Relaxed structures from a DFT study of interstitial H in amorphous In-Ga-Zn oxide (In:Ga:Zn = 3:2:1)

They can include metastable forms and reference structures, such as a clean host or a free molecule. Learned potentials proposed many of the starting structures, and made any amorphous part.

A periodic cell (Ga24HIn36O102Zn12, charge +1), relaxed in r2SCAN:
175
Lattice="13.0278 0 0 0 13.0278 0 0 0 13.0278" pbc="T T T"
In 3.693 0.661 0.226
Ga 3.227 4.998 0.165
O 7.631 5.855 0.172
In 6.22 10.983 0.227
O 8.998 0.986 0.318
O 7.101 2.826 0.336
O 8.509 10.162 0.251
In 12.962 5.071 0.72
O 9.753 7.899 0.674
O 3.98 3.32 0.757
O 4.509 6.147 0.785
Ga 10.362 9.8 0.814
O 10.936 11.563 1.086
O 5.736 12.904 1.08
Ga 2.732 10.57 1.171
In 10.56 2.394 1.305
In 7.674 8.287 1.32
O 1.909 4.798 1.399
O 1.023 9.912 1.399
Zn 0.684 8.072 1.463
Zn 7.592 4.428 1.558
O 0.579 12.693 1.691
In 7.492 1.195 1.782
O 11.752 3.968 1.902
O 3.491 8.693 1.936
O 3.221 0.982 2.238
Ga 2.719 3.178 2.191
O 9.36 5.569 2.19
O 12.591 6.735 2.234
O 6.506 10.203 2.19
O 1.054 2.445 2.315
O 8.736 2.891 2.438
In 12.586 11.045 2.441
Ga 4.999 6.08 2.594
In 10.447 7.325 2.628
O 11.172 9.42 2.603
O 3.781 11.186 2.589
Ga 1.443 0.748 2.837
O 6.22 4.763 2.937
O 5.933 7.674 2.916
Ga 4.937 9.489 2.862
O 11.29 1.421 3
In 4.87 12.975 3.147
O 8.612 8.354 3.219
O 8.465 12.908 3.188
O 6.215 1.593 3.446
In 12.55 3.029 3.625
Zn 2.874 7.813 3.691
Ga 10.181 0.234 3.834
O 3.53 3.2 3.835
O 3.656 6.089 3.819
In 9.182 4.338 3.893
Zn 7.581 11.247 3.85
O 11.343 11.833 4.125
O 1.003 10.958 4.26
In 5.614 3.362 4.442
O 0.748 4.543 4.437
In 12.823 6.372 4.416
O 1.154 7.934 4.444
Zn 2.911 11.095 4.448
In 7.258 7.489 4.547
O 4.06 9.284 4.496
O 0.727 0.936 4.553
O 11.099 4.261 4.649
O 5.906 11.837 4.642
O 11.073 7.604 4.732
In 10.639 9.758 4.769
Zn 7.791 1.315 4.912
O 3.57 12.934 4.944
In 2.685 4.646 5.11
O 7.645 3.608 5.217
O 8.71 6.119 5.217
O 8.861 10.71 5.199
O 9.651 1.088 5.378
In 12.856 12.192 5.547
In 2.185 1.147 6.05
O 6.792 8.911 6.049
In 1.051 9.308 5.954
Ga 5.188 12.893 6.124
O 6.367 1.268 6.215
O 4.521 4.009 6.19
O 12.225 10.276 6.216
O 6.32 6.271 6.366
In 4.768 9.588 6.405
Ga 11.431 4.321 6.45
Ga 7.781 5.018 6.511
O 12.341 5.962 6.61
O 2.493 6.072 6.617
In 10.178 6.955 6.64
O 2.755 10.348 6.618
Zn 10.556 1.404 7.03
O 12.094 2.708 6.952
O 1.88 2.956 7.071
Zn 4.444 5.934 7.062
O 10.087 9.002 7.11
In 8.309 10.246 7.148
O 9.848 4.857 7.236
O 1.02 12.759 7.164
O 3.837 0.776 7.365
O 5.149 11.428 7.352
Ga 6.729 7.742 7.632
Ga 1.011 6.348 7.683
O 0.516 8.196 7.668
Zn 7.18 2.029 7.776
O 4.788 7.88 7.802
In 3.875 2.972 7.921
O 8.402 6.968 8.012
Zn 11.711 9.543 8.016
O 7.412 4.11 8.059
In 3.09 11.882 8.099
O 11.201 12.946 8.177
O 9.041 1.823 8.253
Ga 0.343 3.091 8.256
O 7.892 11.905 8.395
O 7.066 9.31 8.644
O 0.689 4.869 8.865
O 4.337 4.965 8.89
O 5.661 2.306 9.029
In 9.3 3.843 9.148
In 13.019 12.658 9.153
O 2.348 7.131 9.291
In 6.088 11.077 9.345
In 9.424 12.968 9.318
Ga 3.914 8.22 9.413
O 11.319 3.706 9.525
O 4.005 10.003 9.549
O 12.46 10.494 9.455
Zn 0.789 8.473 9.645
O 0.252 1.854 9.701
O 1.906 12.143 9.727
O 3.127 2.284 9.772
In 6.241 4.341 9.778
Ga 8.58 7.048 9.867
O 12.182 7.459 9.966
O 4.596 12.445 10.049
Ga 4.605 1.223 10.108
Ga 3.3 5.778 10.194
O 6.883 6.406 10.252
In 12.114 5.45 10.394
O 9.705 5.722 10.507
O 7.867 3.245 10.624
O 9.204 8.515 10.781
O 9.897 1.246 10.932
O 9.688 11.527 10.908
O 4.314 7.22 10.982
In 1.679 2.876 11.076
In 2.972 11.02 11.116
In 11.613 2.464 11.181
O 1.38 9.532 11.204
Ga 12.751 10.419 11.312
O 6.847 10.841 11.286
Ga 8.568 10.138 11.376
O 2.583 4.779 11.502
Zn 11.031 7.949 11.476
O 12.701 12.257 11.587
O 5.384 4.701 11.695
O 0 3.959 11.794
O 4.969 1.568 11.886
Ga 8.594 2.365 12.039
Ga 6.291 6.415 12.024
H 1.545 8.015 12.256
O 11.617 9.504 12.419
O 11.665 6.191 12.451
In 10.502 12.705 12.454
O 1.845 1.5 12.579
O 10 3.524 12.566
Ga 5.468 3.155 12.67
O 4.157 10.186 12.812
Ga 0.542 0.236 12.942
O 11.924 1.298 12.935
In 9.676 5.65 12.851
O 6.192 8.116 12.859
O 2.422 12.019 12.929
O 1.879 7.431 12.975
In 4.012 8.069 12.986

A periodic cell (Ga24HIn36O102Zn12, charge +1), relaxed in HSE06:
175
Lattice="13.0278 0 0 0 13.0278 0 0 0 13.0278" pbc="T T T"
Ga 3.231 4.984 0.14
O 7.663 5.702 0.112
In 3.65 0.681 0.237
O 8.566 10.188 0.243
In 6.131 11.047 0.18
O 7.078 2.768 0.334
O 9.007 0.997 0.353
O 3.962 3.304 0.736
In 12.953 5.082 0.69
O 9.731 7.903 0.676
O 4.486 6.131 0.798
Ga 10.389 9.801 0.791
O 10.988 11.554 1.057
O 5.73 12.932 1.091
Ga 2.737 10.559 1.154
In 10.549 2.404 1.304
O 1.89 4.79 1.35
In 7.673 8.42 1.321
Zn 0.685 8.075 1.397
O 1.027 9.921 1.399
Zn 7.576 4.392 1.555
O 0.59 12.704 1.689
In 7.501 1.192 1.812
O 11.748 3.981 1.861
O 3.485 8.69 1.919
O 6.428 10.136 2.013
O 3.215 0.987 2.244
Ga 2.705 3.194 2.168
O 9.368 5.589 2.202
O 12.586 6.76 2.222
O 1.053 2.458 2.346
O 8.731 2.908 2.45
In 12.599 11.054 2.427
Ga 4.996 6.093 2.599
In 10.427 7.349 2.615
O 11.178 9.439 2.602
O 3.785 11.193 2.567
Ga 1.439 0.759 2.844
Ga 4.929 9.486 2.831
O 6.201 4.761 2.921
O 11.31 1.472 3.002
O 5.921 7.677 2.955
In 4.87 12.981 3.14
O 8.606 8.386 3.216
O 8.526 12.943 3.207
O 6.215 1.595 3.468
In 12.538 3.098 3.589
Zn 2.884 7.834 3.692
O 3.526 3.247 3.795
O 3.649 6.102 3.815
Ga 10.228 0.293 3.861
In 9.172 4.378 3.886
O 11.36 11.858 4.122
Zn 7.692 11.466 4.152
O 1.017 10.932 4.256
In 5.586 3.382 4.407
O 0.729 4.584 4.429
In 12.817 6.416 4.396
Zn 2.925 11.1 4.43
In 7.269 7.523 4.54
O 1.178 7.926 4.488
O 4.076 9.314 4.484
O 0.767 0.886 4.564
O 11.075 4.26 4.643
O 5.905 11.837 4.629
O 11.05 7.614 4.717
In 10.675 9.764 4.747
O 3.596 12.935 4.946
Zn 7.831 1.478 4.974
In 2.674 4.663 5.078
O 7.629 3.625 5.198
O 8.682 6.13 5.221
O 8.944 10.689 5.338
O 9.681 1.126 5.4
In 12.884 12.16 5.53
In 1.075 9.311 5.968
In 2.183 1.106 6.074
O 6.806 8.904 6.059
Ga 5.196 12.892 6.129
O 4.494 3.975 6.169
O 12.233 10.249 6.194
O 6.415 1.217 6.258
Ga 11.424 4.336 6.438
O 6.296 6.255 6.373
In 4.785 9.591 6.391
Ga 7.763 5.025 6.52
O 2.477 6.03 6.622
O 12.321 5.982 6.581
In 10.164 6.945 6.631
O 2.772 10.342 6.623
O 12.083 2.738 6.964
Zn 10.565 1.418 7.073
O 1.877 2.911 7.08
Zn 4.426 5.914 7.061
O 9.841 4.865 7.228
O 10.124 8.937 7.202
O 1.004 12.731 7.16
In 8.381 10.163 7.262
O 5.167 11.415 7.343
O 3.837 0.755 7.368
Ga 6.702 7.724 7.618
Ga 0.986 6.336 7.66
O 0.531 8.194 7.673
Zn 7.168 2.008 7.831
O 4.77 7.888 7.781
In 3.861 2.966 7.918
O 8.37 6.959 8.004
Zn 11.783 9.481 8.023
O 7.413 4.1 8.061
In 3.122 11.856 8.109
Ga 0.348 3.082 8.248
O 11.206 12.975 8.226
O 9.031 1.81 8.286
O 7.936 11.839 8.455
O 7.035 9.278 8.659
O 0.638 4.87 8.834
O 4.338 4.95 8.888
O 5.633 2.31 9.041
In 0.001 12.648 9.15
In 9.281 3.846 9.153
O 2.36 7.118 9.279
In 6.094 11.062 9.346
In 9.436 12.965 9.344
Ga 3.917 8.22 9.402
O 3.995 10.002 9.548
O 12.447 10.517 9.453
O 11.277 3.697 9.553
O 0.241 1.865 9.702
Zn 0.813 8.412 9.679
O 1.918 12.137 9.708
O 3.107 2.277 9.765
In 6.235 4.33 9.777
Ga 8.561 7.049 9.857
O 12.187 7.436 9.96
O 4.61 12.437 10.023
Ga 4.577 1.211 10.102
Ga 3.314 5.78 10.193
O 6.884 6.371 10.257
In 12.085 5.437 10.383
O 9.706 5.742 10.492
O 7.856 3.237 10.625
O 9.182 8.528 10.758
O 9.687 11.541 10.933
O 9.877 1.244 10.96
O 4.31 7.224 10.964
In 1.664 2.87 11.07
In 2.947 11.007 11.107
In 11.597 2.461 11.184
O 1.365 9.536 11.197
Ga 12.737 10.426 11.298
O 6.84 10.835 11.296
Zn 11.008 7.945 11.438
Ga 8.571 10.148 11.389
O 2.584 4.768 11.481
O 12.709 12.258 11.589
O 5.373 4.674 11.696
O 13.017 3.959 11.774
O 4.924 1.545 11.883
Ga 6.339 6.351 12.035
Ga 8.586 2.369 12.051
H 1.592 8.078 12.232
O 11.653 6.184 12.441
O 11.627 9.479 12.398
In 10.481 12.714 12.473
O 1.814 1.5 12.575
O 9.992 3.52 12.573
Ga 5.458 3.123 12.659
O 4.135 10.155 12.775
Ga 0.51 0.245 12.945
O 11.903 1.3 12.932
In 9.687 5.645 12.863
O 1.903 7.47 12.936
O 6.225 8.02 12.872
O 2.454 12.015 12.92
In 4.055 8.047 12.981

A periodic cell (Ga24In36O102Zn12), relaxed in r2SCAN:
174
Lattice="13.0278 0 0 0 13.0278 0 0 0 13.0278" pbc="T T T"
Ga 2.815 5.557 0.168
O 7.591 5.925 0.165
O 8.487 10.188 0.238
In 6.221 11.018 0.231
In 3.687 0.825 0.275
O 8.962 1.014 0.298
O 7.056 2.885 0.301
O 9.741 7.935 0.64
In 12.848 5.066 0.742
O 4.499 6.096 0.737
O 3.995 3.021 0.841
Ga 10.339 9.837 0.801
Ga 2.726 10.647 1.147
O 10.912 11.592 1.088
O 5.75 12.926 1.098
Zn 0.768 8.039 1.209
In 10.521 2.39 1.309
In 7.653 8.281 1.292
O 1.813 4.743 1.41
O 1.044 9.906 1.358
Zn 7.558 4.453 1.527
O 0.533 12.695 1.691
In 7.444 1.229 1.754
O 11.699 3.958 1.95
O 3.5 8.686 1.918
Ga 2.702 3.218 2.147
O 9.35 5.59 2.158
O 12.601 6.79 2.174
O 6.505 10.207 2.188
O 3.177 0.849 2.308
O 1.055 2.43 2.335
O 8.7 2.909 2.421
In 12.592 11.015 2.421
Ga 4.966 6.084 2.54
In 10.444 7.351 2.585
O 11.141 9.444 2.594
O 3.792 11.158 2.593
Ga 4.93 9.484 2.848
Ga 1.417 0.727 2.855
O 6.205 4.789 2.925
O 5.916 7.669 2.893
O 11.265 1.417 2.998
O 8.594 8.344 3.186
O 8.448 12.918 3.162
In 4.869 12.954 3.153
O 6.2 1.594 3.456
In 12.545 3.006 3.64
Zn 2.842 7.836 3.638
Ga 10.164 0.217 3.821
O 3.496 3.212 3.816
O 3.607 6.094 3.755
Zn 7.582 11.251 3.834
In 9.176 4.356 3.861
O 11.341 11.827 4.126
O 1.001 10.972 4.24
In 5.582 3.377 4.404
O 0.718 4.562 4.434
In 12.825 6.405 4.361
Zn 2.906 11.089 4.438
In 7.24 7.491 4.519
O 1.169 7.937 4.493
O 4.056 9.274 4.491
O 0.694 0.948 4.571
O 11.078 4.242 4.646
O 11.062 7.608 4.697
O 5.909 11.829 4.651
In 10.656 9.766 4.776
Zn 7.778 1.332 4.885
O 3.568 12.913 4.972
In 2.668 4.668 5.086
O 7.627 3.62 5.183
O 8.698 6.125 5.198
O 8.864 10.705 5.187
O 9.633 1.078 5.364
In 12.855 12.187 5.546
In 2.18 1.157 6.045
O 6.801 8.917 6.031
In 1.076 9.304 5.997
Ga 5.188 12.904 6.124
O 6.376 1.266 6.213
O 4.507 4.027 6.166
O 12.249 10.265 6.223
O 6.306 6.285 6.346
Ga 11.448 4.353 6.433
In 4.784 9.614 6.384
Ga 7.756 5.022 6.472
O 12.345 6.002 6.583
O 2.485 6.082 6.613
In 10.167 6.968 6.615
O 2.768 10.361 6.626
Zn 10.552 1.432 6.997
O 12.093 2.739 6.951
O 1.87 2.968 7.07
Zn 4.432 5.951 7.053
O 10.119 9.009 7.108
In 8.332 10.249 7.146
O 9.865 4.883 7.224
O 1.024 12.762 7.157
O 3.835 0.806 7.359
O 5.153 11.444 7.351
Ga 6.726 7.756 7.614
Ga 0.998 6.366 7.672
O 0.536 8.218 7.736
Zn 7.183 2.036 7.764
O 4.79 7.904 7.788
In 3.871 2.992 7.909
O 7.423 4.125 8.027
O 8.402 6.995 7.99
Zn 11.776 9.491 8.046
In 3.096 11.91 8.1
O 11.206 12.995 8.15
O 9.044 1.841 8.231
Ga 0.339 3.113 8.263
O 7.911 11.912 8.388
O 7.067 9.327 8.628
O 0.664 4.902 8.855
O 4.357 4.981 8.867
O 5.663 2.326 9.004
In 9.314 3.86 9.112
In 13.012 12.687 9.144
O 2.393 7.127 9.313
In 6.089 11.098 9.334
In 9.439 12.992 9.305
Ga 3.935 8.243 9.411
O 11.32 3.728 9.531
O 12.383 10.581 9.458
O 4.016 10.025 9.566
O 0.255 1.892 9.714
O 1.909 12.214 9.717
O 3.128 2.33 9.773
In 6.266 4.347 9.756
Ga 8.576 7.084 9.846
Zn 0.873 8.389 9.795
O 12.188 7.497 9.991
O 4.592 12.479 10.007
Ga 4.607 1.261 10.11
Ga 3.365 5.772 10.215
O 6.89 6.436 10.225
In 12.095 5.48 10.395
O 9.702 5.756 10.484
O 7.899 3.27 10.586
O 9.201 8.551 10.764
O 9.901 1.27 10.924
O 9.668 11.562 10.907
O 4.372 7.236 10.971
In 1.694 2.93 11.101
In 2.976 11.101 11.116
In 11.615 2.486 11.186
O 1.393 9.644 11.184
Ga 12.749 10.461 11.291
O 6.832 10.868 11.279
Ga 8.554 10.168 11.365
O 2.64 4.784 11.526
Zn 11.018 7.987 11.495
O 5.408 4.725 11.631
O 12.683 12.3 11.595
O 13.016 4.007 11.801
O 5.004 1.605 11.861
Ga 8.562 2.402 12.034
Ga 6.235 6.448 11.987
O 11.617 6.212 12.449
O 11.619 9.546 12.418
In 10.494 12.734 12.448
O 1.797 1.545 12.585
O 9.979 3.551 12.57
Ga 5.366 3.243 12.687
In 9.622 5.673 12.807
O 6.166 8.157 12.839
O 4.154 10.246 12.809
Ga 0.534 0.259 12.95
O 11.901 1.332 12.949
O 2.442 12.106 12.937
O 2.022 7.228 12.994
In 4.001 8.14 12.951

A periodic cell (Ga24HIn36O102Zn12, charge -1), relaxed in r2SCAN:
175
Lattice="13.0278 0 0 0 13.0278 0 0 0 13.0278" pbc="T T T"
O 7.581 5.612 0.128
O 6.986 2.772 0.237
Ga 2.589 5.915 0.154
In 6.234 11.162 0.179
O 8.954 0.974 0.34
In 9.616 5.556 0.252
O 8.568 10.26 0.252
In 3.647 0.831 0.354
In 12.815 5.239 0.643
O 4.337 6.178 0.77
O 9.7 7.976 0.793
O 4.018 2.985 0.888
Ga 10.375 9.856 0.881
Ga 2.714 10.556 1.133
O 10.961 11.609 1.112
Zn 0.213 8.247 1.164
O 5.77 12.961 1.159
In 10.511 2.374 1.262
O 1.799 4.879 1.422
In 7.66 8.487 1.397
Zn 7.328 4.294 1.532
O 1.003 9.931 1.486
O 0.537 12.796 1.743
In 7.447 1.185 1.807
O 11.638 4.046 1.774
O 3.453 8.699 1.779
O 6.372 10.131 1.975
Ga 2.684 3.395 2.096
O 1.093 2.484 2.31
O 9.226 5.703 2.32
O 12.359 6.832 2.293
O 3.209 0.814 2.389
O 8.649 2.938 2.369
Ga 4.866 6.114 2.546
In 12.612 11.132 2.494
O 3.764 11.14 2.598
O 11.174 9.515 2.662
In 10.328 7.446 2.788
Ga 4.871 9.477 2.796
Ga 1.459 0.8 2.915
O 6.065 4.772 2.901
O 5.889 7.667 2.87
O 11.273 1.501 2.971
In 4.883 12.894 3.204
O 8.541 8.534 3.321
O 8.469 12.922 3.306
O 6.185 1.571 3.508
In 12.549 3.15 3.482
Zn 2.721 7.888 3.538
O 3.423 3.297 3.786
O 3.534 6.169 3.79
Ga 10.193 0.351 3.871
In 9.095 4.336 3.88
O 11.323 11.938 4.181
O 0.948 11.009 4.279
In 5.479 3.369 4.378
O 3.988 9.26 4.426
Zn 2.844 11.083 4.429
O 11.034 4.191 4.518
O 0.674 4.627 4.45
In 12.741 6.47 4.461
In 7.191 7.488 4.523
O 1.111 7.971 4.498
Zn 7.742 11.488 4.465
O 0.72 0.948 4.616
O 5.895 11.75 4.725
O 10.98 7.752 4.834
In 10.733 9.871 4.797
Zn 7.771 1.489 4.96
O 3.575 12.888 5.031
O 7.528 3.6 5.136
In 2.612 4.715 5.117
O 8.671 6.123 5.142
O 9.645 1.224 5.389
O 9.018 10.666 5.601
In 12.842 12.189 5.64
O 6.743 8.931 6.004
In 2.154 1.159 6.117
In 0.984 9.281 6.06
O 4.441 3.941 6.168
O 6.247 6.237 6.244
Ga 5.147 12.878 6.198
O 6.418 1.143 6.285
Ga 11.387 4.267 6.31
In 4.754 9.63 6.298
O 12.195 10.281 6.287
Ga 7.756 5.019 6.455
O 12.117 5.947 6.516
O 2.73 10.336 6.601
O 2.556 6.044 6.729
In 10.187 6.904 6.694
O 12.087 2.708 6.921
Zn 10.57 1.41 7.05
O 9.722 4.67 7.016
Zn 4.484 5.874 7.041
O 1.83 2.952 7.162
O 1.035 12.738 7.231
O 3.809 0.776 7.431
O 5.113 11.398 7.4
Ga 6.646 7.762 7.507
In 8.664 10.046 7.552
O 4.739 7.907 7.723
O 0.582 8.079 7.702
Zn 7.175 1.957 7.824
O 8.273 6.922 7.795
O 10.292 8.721 7.772
O 7.376 4.023 7.948
In 3.842 2.976 7.961
Ga 1.334 6.441 8.037
In 3.045 11.836 8.108
O 11.228 12.98 8.198
O 9.037 1.755 8.263
Ga 0.237 3.113 8.321
O 7.971 11.772 8.524
Zn 12.081 8.937 8.634
O 7.091 9.177 8.713
O 0.62 4.922 8.886
O 4.459 4.928 8.864
O 5.655 2.243 9.048
In 9.357 3.848 8.984
In 13.004 12.613 9.226
In 6.077 11.008 9.338
Ga 3.986 8.187 9.399
In 9.466 12.955 9.357
O 11.366 3.595 9.454
O 10.023 5.863 9.645
O 2.483 7.029 9.571
Ga 8.713 7.134 9.621
O 4.028 9.967 9.604
O 12.39 10.551 9.624
In 6.356 4.243 9.724
O 0.284 1.859 9.768
O 1.918 12.152 9.763
O 3.152 2.395 9.864
Ga 4.559 1.206 10.139
O 4.607 12.424 10.059
O 7.246 6.196 10.23
O 12.452 7.569 10.238
In 12.015 5.485 10.284
Ga 3.749 5.659 10.41
O 7.994 3.236 10.534
O 4.798 7.192 10.78
O 9.233 8.492 10.788
O 9.741 11.496 10.94
O 9.904 1.221 10.976
In 1.681 3.019 11.149
Zn 1.189 7.799 11.082
In 11.621 2.477 11.186
In 3.032 11.1 11.158
O 6.878 10.831 11.272
Ga 8.592 10.13 11.395
Ga 12.821 10.409 11.408
O 1.483 9.669 11.53
O 5.371 4.713 11.556
O 2.631 4.899 11.604
Zn 10.972 7.943 11.601
O 12.697 12.259 11.691
O 12.967 4.065 11.759
O 4.948 1.547 11.889
Ga 6.484 6.379 11.88
Ga 8.541 2.37 12.033
H 2.852 7.587 12.165
O 11.295 6.132 12.319
In 10.518 12.717 12.468
O 1.798 1.56 12.582
Ga 5.295 3.217 12.644
O 9.937 3.521 12.562
O 11.778 9.39 12.63
O 6.438 8.034 12.779
O 4.272 10.305 12.784
O 0.949 6.902 12.934
In 4.374 8.203 12.872
Ga 0.548 0.276 12.986
O 11.909 1.342 12.95
O 2.459 12.086 12.996

A periodic cell (Ga24HIn36O102Zn12, charge -1), relaxed in HSE06:
175
Lattice="13.0278 0 0 0 13.0278 0 0 0 13.0278" pbc="T T T"
O 7.606 5.576 0.121
Ga 2.589 5.903 0.145
O 6.973 2.747 0.238
O 8.587 10.259 0.248
In 6.194 11.173 0.167
In 9.63 5.526 0.28
In 3.61 0.834 0.351
O 8.961 0.984 0.361
In 12.818 5.244 0.622
O 4.32 6.173 0.791
O 9.714 7.988 0.785
O 3.994 2.976 0.865
Ga 10.386 9.867 0.873
Zn 0.218 8.252 1.147
Ga 2.726 10.558 1.123
O 10.982 11.614 1.092
O 5.798 12.958 1.17
In 10.508 2.376 1.268
O 1.786 4.868 1.401
In 7.678 8.509 1.367
Zn 7.302 4.277 1.526
O 1.011 9.94 1.464
O 11.643 4.054 1.747
O 0.544 12.808 1.731
In 7.458 1.183 1.821
O 3.455 8.705 1.785
O 6.359 10.106 1.925
Ga 2.68 3.4 2.085
O 1.097 2.494 2.343
O 9.263 5.716 2.329
O 12.362 6.852 2.302
O 3.207 0.811 2.384
O 8.644 2.956 2.364
In 12.624 11.139 2.471
Ga 4.853 6.124 2.561
O 3.789 11.148 2.571
O 11.168 9.545 2.662
In 10.331 7.473 2.774
Ga 4.876 9.478 2.792
Ga 1.457 0.804 2.916
O 6.055 4.781 2.903
O 5.861 7.673 2.9
O 11.278 1.531 2.978
In 4.888 12.908 3.193
O 8.522 8.513 3.282
O 8.489 12.957 3.33
O 6.178 1.588 3.502
In 12.543 3.2 3.458
Zn 2.728 7.915 3.562
O 3.435 3.344 3.762
O 3.523 6.188 3.801
Ga 10.217 0.378 3.893
In 9.086 4.353 3.871
O 0.972 11.031 4.218
O 11.339 11.954 4.18
In 5.477 3.378 4.371
O 0.661 4.662 4.449
O 3.984 9.305 4.429
Zn 2.86 11.091 4.403
O 11.003 4.144 4.522
In 12.738 6.508 4.458
In 7.192 7.489 4.505
O 1.121 7.983 4.537
Zn 7.768 11.508 4.482
O 0.758 0.93 4.624
O 5.918 11.785 4.695
O 10.963 7.781 4.812
In 10.756 9.894 4.799
Zn 7.781 1.499 4.967
O 3.589 12.885 5.029
O 7.528 3.61 5.126
In 2.607 4.733 5.098
O 8.658 6.132 5.143
O 9.656 1.211 5.418
O 9.019 10.627 5.607
In 12.898 12.175 5.591
O 6.692 8.903 5.964
In 2.162 1.141 6.133
In 0.999 9.263 6.109
O 4.424 3.916 6.158
O 12.238 10.29 6.247
Ga 5.163 12.864 6.181
O 6.444 1.115 6.298
Ga 11.357 4.282 6.304
O 6.26 6.22 6.27
In 4.73 9.605 6.318
Ga 7.76 5.009 6.458
O 12.064 5.969 6.467
O 2.723 10.32 6.633
O 2.563 6.014 6.741
In 10.165 6.93 6.664
O 12.071 2.744 6.945
O 9.704 4.688 7.029
Zn 10.576 1.419 7.081
Zn 4.494 5.848 7.051
O 1.832 2.922 7.177
O 1.031 12.725 7.22
O 3.815 0.767 7.424
O 5.112 11.384 7.382
Ga 6.652 7.768 7.483
In 8.699 10.06 7.579
O 4.745 7.897 7.733
O 0.583 8.053 7.72
O 10.316 8.74 7.738
Zn 7.171 1.952 7.838
O 8.288 6.963 7.805
In 3.837 2.967 7.964
O 7.376 4.021 7.958
Ga 1.359 6.43 8.056
In 3.066 11.841 8.105
O 9.033 1.757 8.287
Ga 0.244 3.115 8.318
O 11.229 13 8.252
O 7.996 11.765 8.555
Zn 12.079 8.907 8.667
O 7.083 9.208 8.662
O 0.587 4.929 8.87
O 4.458 4.906 8.876
In 9.345 3.85 8.995
O 5.644 2.243 9.056
In 13.011 12.586 9.21
In 6.083 11.006 9.332
Ga 4.008 8.175 9.413
In 9.468 12.97 9.38
O 11.337 3.598 9.483
O 2.496 7.022 9.576
Ga 8.701 7.121 9.635
O 4.048 9.952 9.618
O 12.389 10.544 9.629
In 6.356 4.234 9.728
O 10.001 5.851 9.68
O 1.919 12.123 9.742
O 0.279 1.878 9.772
O 3.144 2.383 9.863
O 4.607 12.416 10.028
Ga 4.551 1.196 10.134
O 7.232 6.188 10.233
In 11.994 5.476 10.287
O 12.432 7.548 10.253
Ga 3.757 5.65 10.416
O 7.987 3.234 10.543
O 4.8 7.173 10.789
O 9.22 8.506 10.772
O 9.893 1.228 10.996
O 9.731 11.515 10.957
In 1.674 3.011 11.144
Zn 1.177 7.797 11.076
In 3.025 11.079 11.145
In 11.616 2.476 11.185
O 6.869 10.827 11.279
Ga 8.591 10.143 11.397
Ga 12.818 10.416 11.41
O 1.475 9.667 11.513
O 5.377 4.688 11.564
O 2.635 4.885 11.598
Zn 10.948 7.932 11.624
O 12.966 4.065 11.748
O 12.697 12.261 11.689
O 4.921 1.517 11.891
Ga 6.493 6.344 11.893
Ga 8.541 2.374 12.044
H 2.871 7.577 12.176
O 11.284 6.118 12.331
In 10.505 12.729 12.476
O 1.775 1.559 12.577
Ga 5.288 3.183 12.636
O 9.933 3.514 12.579
O 11.779 9.391 12.621
O 6.434 7.985 12.802
O 4.265 10.28 12.768
O 11.893 1.348 12.944
O 0.956 6.896 12.928
In 4.382 8.188 12.895
Ga 0.518 0.29 12.982
O 2.488 12.079 12.976
